Relaxed surfaces of YNiF5 (C2/c)

Miller indices refer to the conventional cell with roughly a = 9.1 Å, b = 6.5 Å, c = 7.5 Å, beta = 116.0°. A slab's termination, or an adsorbate's site, needn't be the most stable one. Unless it was free, the lattice is the bulk crystal's, which may come from another functional.

A (010) slab (30 F, 6 Ni and 6 Y atoms), relaxed in r2SCAN:
42
Lattice="7.5035 0 0 3.73 8.1269 0 0 0 24.312" pbc="T T F"
F 3.917 0.014 7.714
F 11.068 8.113 7.714
F 7.493 4.064 8.317
F 1.963 2.158 8.533
F 5.519 5.969 8.534
Y 1.876 0 8.582
Ni 9.289 4.046 8.947
Ni 5.697 4.081 8.947
F 5.609 2.145 9.023
F 9.376 5.982 9.023
Y 5.628 0 9.129
F 3.741 4.063 9.497
F 0.36 0.136 10.19
F 7.121 7.992 10.19
F 9.066 3.944 10.928
F 5.919 4.182 10.928
F 5.628 0 11.405
Y 3.741 4.063 11.752
F 3.692 1.955 11.952
F 3.789 6.172 11.951
Ni 0 0 12.156
Ni 3.752 0 12.156
F 7.444 1.955 12.361
F 7.541 6.172 12.36
Y 7.493 4.063 12.56
F 1.876 0 12.907
F 5.314 3.945 13.384
F 2.167 4.183 13.384
F 4.112 0.135 14.122
F 10.873 7.991 14.122
F 7.492 4.064 14.815
Y 1.876 0 15.183
F 1.857 2.145 15.288
F 5.624 5.982 15.289
Ni 5.537 4.046 15.364
Ni 1.944 4.081 15.365
Y 5.628 0 15.73
F 5.714 2.158 15.778
F 9.271 5.969 15.779
F 3.741 4.063 15.995
F 0.165 0.014 16.598
F 7.317 8.113 16.598

A (010) slab with CO added as an adsorbate (1 C, 30 F, 6 Ni, 1 O and 6 Y atoms), relaxed in r2SCAN with the first 26 atoms held:
44
Lattice="7.5035 0 0 3.73 8.1269 0 0 0 24.312" pbc="T T F"
F 3.917 0.014 6.464
F 11.068 8.113 6.464
F 7.493 4.064 7.067
Y 1.876 0 7.332
F 1.963 2.158 7.283
F 5.519 5.969 7.284
Ni 9.289 4.046 7.697
Ni 5.697 4.081 7.697
F 5.609 2.145 7.773
F 9.376 5.982 7.773
Y 5.628 0 7.879
F 3.741 4.063 8.247
F 0.36 0.136 8.94
F 7.121 7.992 8.94
F 9.066 3.944 9.678
F 5.919 4.182 9.678
F 5.628 0 10.155
Y 3.741 4.063 10.502
F 3.692 1.955 10.702
F 3.789 6.172 10.701
Ni 0 0 10.906
Ni 3.752 0 10.906
F 7.444 1.955 11.111
F 7.541 6.172 11.11
Y 7.493 4.063 11.31
F 1.876 0 11.657
F 5.31 3.937 12.126
F 2.16 4.19 12.177
F 4.114 0.147 12.87
F 10.884 8.003 12.872
F 7.452 4.064 13.548
F 1.86 2.109 13.916
Y 5.611 8.11 13.912
Ni 5.515 4.043 14.098
F 5.611 5.973 14.056
Ni 1.859 4.049 14.241
Y 5.633 0.024 14.464
F 9.271 6.015 14.465
F 5.725 2.178 14.586
F 3.732 4.057 14.72
F 0.176 0.044 15.349
F 3.591 0.003 15.347
C 8.9 3.772 16.122
O 8.733 3.597 17.22
